Relaxed surfaces of Zn2SnSiAs4 (I-4)

Miller indices refer to the conventional cell with roughly a = 5.7 Å, c = 11.3 Å. A slab's termination, or an adsorbate's site, needn't be the most stable one. Unless it was free, the lattice is the bulk crystal's, which may come from another functional.

A (110) slab (12 As, 3 Si, 3 Sn and 6 Zn atoms), relaxed in r2SCAN+rVV10 with the first 8 atoms held:
24
Lattice="6.9504 0 0 -2.2604 6.5726 0 0 0 24.5359" pbc="T T F"
As 3.603 2.463 11.177
Zn 3.475 0 11.28
Si -1.13 3.286 11.28
As -1.073 5.651 11.382
As -0.11 2.432 13.238
Zn 0 0 13.298
Sn 2.345 3.286 13.298
As 2.354 5.886 13.359
As 3.377 2.422 6.947
As -1.098 5.869 7.024
Si 3.17 0.296 7.716
Zn 5.451 3.483 7.688
Zn 2.417 3.174 9.126
Sn 6.916 0.002 9.245
As 2.22 5.647 9.194
As 0.035 2.598 9.35
As -0.99 5.677 15.233
Si 1.212 6.562 15.333
As 3.544 2.36 15.423
Zn -1.063 3.188 15.421
Sn 6.708 0.337 16.918
Zn 1.952 3.434 16.876
As 2.126 5.83 17.366
As -0.158 2.707 17.711

A (100) slab (16 As, 4 Si, 4 Sn and 8 Zn atoms), relaxed in r2SCAN+rVV10:
32
Lattice="5.7094 0 0 0 11.3154 0 0 0 25.9294" pbc="T T F"
As 4.74 10.649 7.153
As 0.598 1.279 7.296
Sn 2.744 0.222 8.667
Si 5.331 2.884 8.904
Zn 5.33 9.046 8.901
Zn 3.617 4.674 8.985
As 1.435 4.05 9.947
As 4.165 7.077 9.889
As 1.506 9.793 10.198
As 4.216 1.483 10.409
Sn 0.08 5.679 11.474
Si 2.921 8.407 11.474
Zn 5.701 11.234 11.506
Zn 2.714 2.858 11.687
As 4.287 9.801 12.859
As 1.216 1.46 12.979
As 1.639 7.118 12.951
As 4.277 4.143 13.07
Zn 0.141 8.515 14.242
Zn 2.863 5.576 14.423
Sn 2.774 0.021 14.455
Si 5.643 2.75 14.456
As 4.348 7.14 15.52
As 1.349 4.135 15.732
As 4.399 1.419 16.04
As 1.42 9.708 15.983
Zn 4.948 10.332 16.944
Zn 3.234 3.388 17.029
Si 3.233 8.542 17.025
Sn 0.111 5.88 17.263
As 2.257 6.937 18.633
As 3.824 4.991 18.776

A (102) slab (24 As, 6 Si, 6 Sn and 12 Zn atoms), relaxed in r2SCAN+rVV10 with the first 16 atoms held:
48
Lattice="5.7094 0 0 0 16.0757 0 0 0 24.5539" pbc="T T F"
As 4.312 5.975 11.159
As 4.167 2.019 11.344
Zn 0 3.946 11.302
Zn 0 7.965 11.302
Si 0 11.984 11.302
As 4.252 13.849 11.321
Sn 0 16.003 11.302
As 4.397 10.015 11.386
As 1.457 11.985 13.168
Si 2.855 1.918 13.312
As 1.398 3.784 13.33
Sn 2.855 5.937 13.312
Zn 2.855 9.956 13.312
Zn 2.855 13.975 13.312
As 1.312 8.03 13.353
As 1.543 16.025 13.395
As 4.143 10.05 6.905
As 4.235 1.779 7.034
As 4.132 14.166 7.088
As 3.94 6.023 7.211
Zn 5.288 8.075 7.692
Zn 5.227 12.057 7.686
Sn 5.389 3.958 7.772
Si 5.311 15.936 7.796
Zn 2.918 1.946 9.202
Sn 2.937 10.012 9.18
As 1.49 16.031 9.15
Si 2.852 6.023 9.295
As 1.41 7.873 9.297
As 1.313 12.086 9.331
Zn 2.888 13.968 9.254
As 1.617 3.995 9.436
As 4.328 1.975 15.167
As 4.25 9.754 15.327
As 4.257 14.046 15.327
Zn 5.705 16.032 15.322
As 4.4 5.958 15.444
Si 0.053 7.913 15.4
Sn 0.017 11.874 15.353
Zn 0.13 3.961 15.457
Si 2.497 13.93 16.78
Sn 2.419 1.933 16.916
Zn 2.404 5.949 16.903
Zn 2.454 9.836 16.912
As 1.103 7.926 17.449
As 1.266 15.746 17.512
As 1.476 12.019 17.554
As 1.199 3.964 17.716

A (101) slab (24 As, 6 Si, 6 Sn and 12 Zn atoms), relaxed in r2SCAN+rVV10 with the first 22 atoms held:
48
Lattice="6.9504 0 0 -2.2604 10.4112 0 0 0 29.5719" pbc="T T F"
As 3.418 3.124 11.458
As -1.188 8.33 11.458
Zn 1.13 2.622 12.237
Zn 3.475 7.827 12.237
As 0.11 4.773 12.887
As 2.455 9.979 12.887
Sn 4.605 4.187 13.512
Sn 0 9.393 13.512
As 1.002 1.147 14.212
As 3.347 6.352 14.212
Si 5.736 0.547 14.786
Si 1.13 5.753 14.786
As 4.596 2.5 15.489
As -0.009 7.705 15.489
Zn 2.26 2.113 16.06
Zn 4.605 7.318 16.06
As 1.073 4.181 16.555
As 3.418 9.386 16.555
Zn 5.736 3.678 17.335
Zn 1.13 8.884 17.335
As 2.37 0.624 17.985
As 4.715 5.83 17.985
As 2.421 4.118 7.724
Sn 2.337 7.901 7.918
As 5.177 7.963 7.992
Sn -0.134 3.312 8.139
Zn 3.087 1.918 8.187
As 5.51 5.666 9.146
As 1.219 10.215 9.108
Si -1.066 9.734 9.606
Si 3.342 4.856 9.792
As 0.061 1.428 10.203
As 2.258 6.823 10.385
Zn 4.689 1.034 10.898
Zn 0.016 6.28 10.999
Sn 6.866 0.036 18.597
Sn 2.285 5.203 18.655
As 5.629 2.199 19.312
As 0.947 7.361 19.329
Si 3.38 1.635 19.933
Si -1.263 6.647 19.951
As 4.509 8.653 20.567
Zn -0.042 3.638 20.809
As 2.432 3.662 20.765
Zn 2.069 8.82 20.871
Zn -0.693 9.85 21.56
As 5.381 5.208 21.731
As 3.609 0.427 21.971

A (121) slab (20 As, 5 Si, 5 Sn and 10 Zn atoms), relaxed in r2SCAN+rVV10 with the first 14 atoms held:
40
Lattice="6.9504 0 0 0.0845 10.6534 0 0 0 26.3279" pbc="T T F"
Zn 1.215 9.907 11.093
As 2.336 3.673 11.4
Zn 6.95 3.06 11.716
As 1.087 7.667 12.121
Si 5.82 6.866 12.338
As 0.11 0.832 12.693
Sn 4.605 0.019 12.961
As 5.763 4.639 13.14
Zn 3.475 3.825 13.584
As 4.681 8.244 13.89
Zn 2.345 7.631 14.207
As 3.347 1.584 14.612
Si 1.13 0.784 14.829
As 2.455 5.403 15.184
As 3.195 9.855 7.26
Sn 6.826 1.533 7.484
As 2.65 1.669 7.625
As 1.338 6.288 8.018
Si 1.42 8.66 8.134
Zn 6.189 5.398 9.033
As 6.791 10 9.038
Zn 4.541 9.199 9.244
As 5.791 3.045 9.545
Si 3.521 2.274 9.798
As 4.762 6.98 10.223
Sn 2.334 6.069 10.436
As 3.391 0.121 10.744
Sn 6.958 4.582 15.408
As 1.094 9.221 15.696
Zn 5.67 8.558 16.111
As 6.817 2.119 16.342
Zn 4.39 1.497 16.846
As 5.599 6.19 16.973
Si 3.456 5.213 17.365
Zn 1.707 2.576 17.716
Sn 2.77 8.948 17.656
As 4.975 10.045 17.995
Zn 0.422 6.29 18.453
As 3.74 3.221 18.56
As 2.627 6.715 19.052

A (100) slab (16 As, 4 Si, 4 Sn and 8 Zn atoms), relaxed in r2SCAN+rVV10:
32
Lattice="5.7094 0 0 0 11.3154 0 0 0 25.7584" pbc="T T F"
As 2.045 1.87 7.191
As 4.011 3.507 7.17
Sn 3.357 11.157 8.487
Si 0.097 2.697 8.647
Zn 3.204 5.15 8.736
Zn 5.192 9.185 9.057
As 1.354 4.233 9.933
As 4.05 7.172 9.886
As 1.521 10.002 10.065
As 4.511 1.454 10.182
Zn 2.889 2.86 11.366
Si 2.75 8.501 11.41
Sn 5.631 5.741 11.46
Zn 0.086 11.302 11.552
As 4.311 9.78 12.749
As 1.392 1.56 12.858
As 1.463 7.218 12.901
As 4.253 4.123 13.01
Zn 2.769 5.644 14.206
Sn 2.934 0.083 14.298
Si 0.105 2.844 14.348
Zn 5.675 8.517 14.393
As 4.053 7.112 15.577
As 1.333 4.344 15.694
As 1.501 9.89 15.825
As 4.514 1.514 15.873
Zn 3.372 3.528 16.701
Zn 5.36 10.808 17.022
Si 2.757 8.354 17.112
Sn 5.207 5.5 17.272
As 0.81 7.528 18.568
As 4.553 9.165 18.589

A (101) slab (12 As, 3 Si, 3 Sn and 6 Zn atoms), relaxed in r2SCAN+rVV10 with the first 10 atoms held:
24
Lattice="5.7094 0 0 -2.8547 6.3371 0 0 0 28.7922" pbc="T T F"
As 1.457 1.833 11.458
Zn 0 6.291 12.237
As -1.543 4.477 12.887
Sn 0 2.479 13.512
As 4.252 0.443 14.212
Si 2.855 5.005 14.786
As 1.543 3.164 15.489
Zn 2.855 1.193 16.06
As -1.398 5.598 16.555
Zn 0 3.719 17.335
As 1.003 0.58 7.668
Sn 0.186 5.079 7.995
Zn 2.678 2.137 8.088
As -1.276 3.16 9.232
Si -0.028 1.18 9.721
As 1.411 5.735 10.321
Zn 2.795 3.842 10.96
As 4.154 1.907 17.945
Sn -2.836 6.297 18.624
As 1.448 4.232 19.325
Si 2.933 2.401 19.926
As 1.384 0.741 20.721
Zn -0.434 4.782 20.805
As -1.172 2.653 21.63

A (121) slab (20 As, 5 Si, 5 Sn and 10 Zn atoms), relaxed in r2SCAN+rVV10 with the first 14 atoms held:
40
Lattice="6.9504 0 0 0.0845 10.6534 0 0 0 26.3785" pbc="T T F"
Zn 2.345 4.571 11.144
As 3.432 9.178 11.549
Si 1.215 8.377 11.766
As 2.455 2.343 12.121
Sn 6.95 1.53 12.389
As 1.157 6.15 12.567
Zn 5.82 5.336 13.012
As 7.026 9.755 13.318
Zn 4.69 9.142 13.634
As 5.692 3.096 14.04
Si 3.475 2.295 14.257
As 4.8 6.914 14.612
Sn 2.345 6.101 14.88
As 3.418 0.068 15.058
As 4.561 4.455 7.271
As 3.82 6.841 7.427
As 2.585 0.464 8.05
Sn 2.514 2.965 7.966
Zn 1.649 6.836 8.485
Zn 0.434 0.223 9.015
As 0.924 4.611 9.074
Si 5.667 3.874 9.357
As 0.225 8.48 9.594
Sn 4.679 7.546 9.836
As 5.683 1.582 10.029
Zn 3.361 0.75 10.456
As 4.659 5.22 10.956
Zn 1.224 9.98 15.473
As 2.285 3.664 15.79
Zn 6.817 3.14 16.274
As 0.945 7.695 16.414
Si 5.712 6.751 16.824
As 0.102 0.786 17.087
Sn 4.55 0.098 17.459
Zn 3.875 3.59 17.686
As 5.967 4.728 17.95
Zn 2.72 7.774 17.916
As 4.904 8.281 18.498
Si 0.963 1.761 19.044
As 3.305 1.678 19.146

A (102) slab (48 As, 12 Si, 12 Sn and 24 Zn atoms), relaxed in r2SCAN+rVV10 with the first 46 atoms held:
96
Lattice="5.7094 0 0 0 32.1513 0 0 0 26.3363" pbc="T T F"
As 4.312 5.975 11.159
As 4.312 22.051 11.159
As 4.167 2.019 11.344
Zn 0 3.946 11.302
Zn 0 7.965 11.302
Si 0 11.984 11.302
As 4.252 13.849 11.321
Sn 0 16.003 11.302
As 4.167 18.095 11.344
Zn 0 20.021 11.302
Zn 0 24.04 11.302
Si 0 28.059 11.302
As 4.252 29.925 11.321
Sn 0 32.078 11.302
As 4.397 10.015 11.386
As 4.397 26.091 11.386
As 1.457 11.985 13.168
As 1.457 28.061 13.168
Si 2.855 1.918 13.312
As 1.398 3.784 13.33
Sn 2.855 5.937 13.312
Zn 2.855 9.956 13.312
Zn 2.855 13.975 13.312
Si 2.855 17.994 13.312
As 1.398 19.859 13.33
Sn 2.855 22.013 13.312
Zn 2.855 26.032 13.312
Zn 2.855 30.05 13.312
As 1.312 8.03 13.353
As 1.543 16.025 13.395
As 1.312 24.105 13.353
As 1.543 32.101 13.395
As 4.312 1.92 15.177
As 4.312 17.995 15.177
Zn 0 3.909 15.321
Si 0 7.928 15.321
As 4.252 9.794 15.34
Sn 0 11.947 15.321
Zn 0 15.966 15.321
Zn 0 19.985 15.321
Si 0 24.004 15.321
As 4.252 25.87 15.34
Sn 0 28.023 15.321
Zn 0 32.042 15.321
As 4.167 14.04 15.363
As 4.167 30.115 15.363
As 4.147 10.064 6.911
As 4.04 30.341 7.018
As 4.181 1.862 7.052
As 4.123 14.146 7.069
As 4.164 17.864 7.11
Sn 0.038 20.008 7.112
As 3.944 6.095 7.192
As 3.9 22.022 7.175
Zn 5.313 8.124 7.706
Zn 5.228 12.081 7.694
Sn 5.377 4.041 7.766
Si 5.252 15.966 7.795
Si 5.266 32.111 7.767
Zn 5.635 23.326 8.007
Zn 5.448 28.78 8.018
Sn 3.322 26.093 8.901
As 1.463 16.055 9.146
As 1.447 32.118 9.121
Zn 2.889 1.957 9.235
Sn 2.938 10.048 9.183
Zn 2.886 14.013 9.226
Zn 2.882 18.096 9.224
Si 2.855 6.048 9.287
As 1.419 7.896 9.309
As 1.316 12.11 9.338
Si 2.848 21.981 9.296
Zn 2.836 30.05 9.275
As 1.605 4.016 9.416
As 1.474 20.075 9.359
As 1.634 24.02 9.442
As 1.439 28.018 9.411
As 4.37 5.959 15.424
As 4.353 22.04 15.441
Zn 2.356 5.993 16.844
Zn 2.418 9.834 16.883
Si 2.442 13.912 16.853
Sn 2.384 17.983 16.91
Zn 2.334 21.953 16.873
Zn 2.607 25.319 16.916
Sn 2.375 1.997 16.997
As 1.048 7.941 17.396
Si 3.071 29.988 17.394
As 0.912 23.874 17.494
As 1.396 31.752 17.531
As 1.094 4.043 17.601
As 1.404 11.995 17.561
As 1.226 15.738 17.557
As 1.1 20.006 17.622
As 1.162 28.349 17.753
As 5.179 29.921 18.766

A (102) slab (48 As, 12 Si, 12 Sn and 24 Zn atoms), relaxed in r2SCAN+rVV10 with the first 46 atoms held:
96
Lattice="5.7094 0 0 0 32.1513 0 0 0 26.3363" pbc="T T F"
As 4.312 5.975 11.159
As 4.312 22.051 11.159
As 4.167 2.019 11.344
Zn 0 3.946 11.302
Zn 0 7.965 11.302
Si 0 11.984 11.302
As 4.252 13.849 11.321
Sn 0 16.003 11.302
As 4.167 18.095 11.344
Zn 0 20.021 11.302
Zn 0 24.04 11.302
Si 0 28.059 11.302
As 4.252 29.925 11.321
Sn 0 32.078 11.302
As 4.397 10.015 11.386
As 4.397 26.091 11.386
As 1.457 11.985 13.168
As 1.457 28.061 13.168
Si 2.855 1.918 13.312
As 1.398 3.784 13.33
Sn 2.855 5.937 13.312
Zn 2.855 9.956 13.312
Zn 2.855 13.975 13.312
Si 2.855 17.994 13.312
As 1.398 19.859 13.33
Sn 2.855 22.013 13.312
Zn 2.855 26.032 13.312
Zn 2.855 30.05 13.312
As 1.312 8.03 13.353
As 1.543 16.025 13.395
As 1.312 24.105 13.353
As 1.543 32.101 13.395
As 4.312 1.92 15.177
As 4.312 17.995 15.177
Zn 0 3.909 15.321
Si 0 7.928 15.321
As 4.252 9.794 15.34
Sn 0 11.947 15.321
Zn 0 15.966 15.321
Zn 0 19.985 15.321
Si 0 24.004 15.321
As 4.252 25.87 15.34
Sn 0 28.023 15.321
Zn 0 32.042 15.321
As 4.167 14.04 15.363
As 4.167 30.115 15.363
As 4.141 10.055 6.905
As 4.179 1.878 7.05
As 4.044 30.359 7.013
As 4.128 14.127 7.057
As 4.155 17.8 7.076
As 3.941 6.089 7.186
As 3.89 22.034 7.169
Sn 5.596 19.97 7.345
Sn 5.396 4.046 7.749
Zn 5.31 8.109 7.701
Zn 5.238 12.047 7.689
Si 5.277 15.912 7.793
Si 5.269 32.13 7.763
Zn 5.618 23.372 8.003
Zn 5.502 28.842 7.993
Sn 3.339 26.111 8.901
As 1.473 16.033 9.142
As 1.448 32.12 9.115
Zn 2.895 1.957 9.24
Sn 2.938 10.029 9.183
Zn 2.9 13.984 9.233
Zn 2.899 18.055 9.227
Si 2.859 6.042 9.287
As 1.416 7.889 9.305
As 1.319 12.099 9.334
Si 2.843 22.016 9.308
Zn 2.846 30.052 9.276
As 1.606 4.015 9.417
As 1.523 20.061 9.389
As 1.627 24.039 9.425
As 1.442 28.017 9.402
As 4.369 5.96 15.418
As 4.37 22.035 15.425
Zn 2.34 5.924 16.84
Si 2.431 13.911 16.845
Zn 2.417 9.808 16.888
Sn 2.373 18.009 16.91
Zn 2.356 22.017 16.853
Sn 2.388 1.862 16.97
Zn 2.422 25.795 16.979
As 1.056 7.908 17.39
As 1 23.945 17.427
Si 3.08 29.882 17.391
As 1.227 15.747 17.548
As 1.117 3.944 17.567
As 1.408 11.988 17.556
As 1.116 20.049 17.606
As 1.279 28.16 17.616
As 1.454 31.705 17.619
As 4.865 29.011 18.812

A (001) slab (24 As, 6 Si, 6 Sn and 12 Zn atoms), relaxed in r2SCAN+rVV10 with the first 20 atoms held:
48
Lattice="5.7094 0 0 0 11.4188 0 0 0 31.2531" pbc="T T F"
Sn 0 0 12.798
Zn 2.855 2.855 12.798
Sn 0 5.709 12.798
Zn 2.855 8.564 12.798
As 4.167 1.457 14.3
As 1.543 4.252 14.3
As 4.167 7.167 14.3
As 1.543 9.962 14.3
Si 2.855 0 15.627
Zn 0 2.855 15.627
Si 2.855 5.709 15.627
Zn 0 8.564 15.627
As 1.398 1.312 16.953
As 4.312 4.397 16.953
As 1.398 7.021 16.953
As 4.312 10.107 16.953
Zn 0 0 18.455
Sn 2.855 2.855 18.455
Zn 0 5.709 18.455
Sn 2.855 8.564 18.455
Sn 0.977 7.368 6.919
Zn 5.706 11.363 8.327
As 4.215 1.727 8.36
As 0.834 4.839 8.516
As 1.524 9.59 8.567
As 4.811 6.659 8.727
Zn 3.022 0.12 9.87
Si 5.567 2.927 9.879
Zn 2.692 5.579 9.946
Si 0.096 8.447 10.065
As 1.425 1.59 11.193
As 4.182 4.18 11.311
As 4.261 9.841 11.262
As 1.555 7.211 11.39
As 1.283 4.351 19.871
As 4.413 7.121 19.941
As 4.466 1.393 20.004
As 1.332 10.006 20.042
Zn 2.777 5.794 21.175
Zn 3.257 11.045 21.215
Si 0.041 2.971 21.334
Si 5.681 8.52 21.381
As 3.919 4.055 22.498
As 1.187 6.911 22.669
As 4.626 9.973 22.913
As 1.791 2.636 23.059
Zn 2.907 8.422 23.104
Sn 0.292 4.717 24.291

A (110) slab (20 As, 5 Si, 5 Sn and 10 Zn atoms), relaxed in r2SCAN+rVV10 with the first 16 atoms held:
40
Lattice="6.9504 0 0 -2.2604 6.5726 0 0 0 32.6102" pbc="T T F"
As -0.11 2.432 13.238
Zn 0 0 13.298
Sn 2.345 3.286 13.298
As 2.354 5.886 13.359
As -1.002 5.749 15.214
Si 3.475 0 15.317
Zn -1.13 3.286 15.317
As 3.533 2.364 15.42
Sn 0 0 17.335
Zn 2.345 3.286 17.335
As 2.235 5.719 17.275
As 0.009 2.599 17.396
As 3.603 2.463 19.251
Zn 3.475 0 19.354
Si -1.13 3.286 19.354
As -1.073 5.651 19.457
As 3.372 2.426 6.933
As -1.111 5.875 7.004
Si 3.152 0.304 7.71
Zn 5.442 3.492 7.689
Zn 2.404 3.193 9.101
Sn 6.898 0.018 9.22
As 2.202 5.662 9.201
As 0.028 2.613 9.355
As 3.6 2.476 11.147
Zn 3.45 0.005 11.304
Si -1.127 3.297 11.298
As -1.101 5.667 11.36
As -0.105 2.441 21.326
Sn 2.354 3.307 21.365
As 2.334 5.906 21.424
Zn 4.678 6.565 21.369
As -1 5.688 23.305
Si 3.464 0.003 23.405
As 3.536 2.376 23.498
Zn -1.073 3.201 23.503
Sn 6.697 0.344 24.992
Zn 1.945 3.446 24.95
As 2.111 5.842 25.439
As -0.163 2.714 25.787
